Relaxed point defects in TaAsGe (C2/m)

Each is one defect in a periodic cell, named by the atoms that it adds and removes. Nearby atoms may have rearranged, and its site needn't be the most stable one. Unless it was free, the lattice is the bulk crystal's, which may come from another functional.

One interstitial H atom (As12Ge12HTa12), relaxed in r2SCAN with the lattice free:
37
Lattice="-9.2874 0 -0.23 8.3494 4.9914 -6.9155 16.6987 0 -13.8311" pbc="T T T"
As 19.104 4.987 -20.153
Ta 16.473 4.979 -19.683
Ge 12.624 4.982 -17.789
Ge 17.273 3.322 -17.65
Ge 15.142 4.938 -17.163
Ge 19.879 3.322 -17.078
Ta 11.384 1.66 -15.275
Ta 11.384 4.984 -15.275
Ta 16.021 3.322 -15.146
As 8.746 1.668 -14.792
As 8.746 4.977 -14.792
As 13.392 3.322 -14.695
As 10.768 3.322 -13.263
As 15.413 1.662 -13.103
As 15.413 4.983 -13.103
Ta 12.769 1.659 -12.661
Ta 8.162 3.322 -12.695
Ta 12.769 4.985 -12.661
H 9.293 3.322 -11.217
Ge 4.307 3.322 -10.856
Ge 8.905 1.501 -10.697
Ge 6.809 3.322 -10.26
Ge 11.546 1.649 -10.156
Ta 3.017 3.322 -8.357
Ta 7.665 1.651 -8.249
As 0.386 3.322 -7.912
As 5.038 1.659 -7.79
As 5.038 4.986 -7.79
As 2.405 1.658 -6.322
As 7.052 3.322 -6.201
Ta -0.225 1.666 -5.852
Ta 4.416 3.322 -5.759
Ge -4.075 1.662 -3.957
Ge 0.556 0.152 -3.782
Ge -1.557 1.707 -3.332
Ge 3.197 0.004 -3.24
Ta -0.685 0.002 -1.334
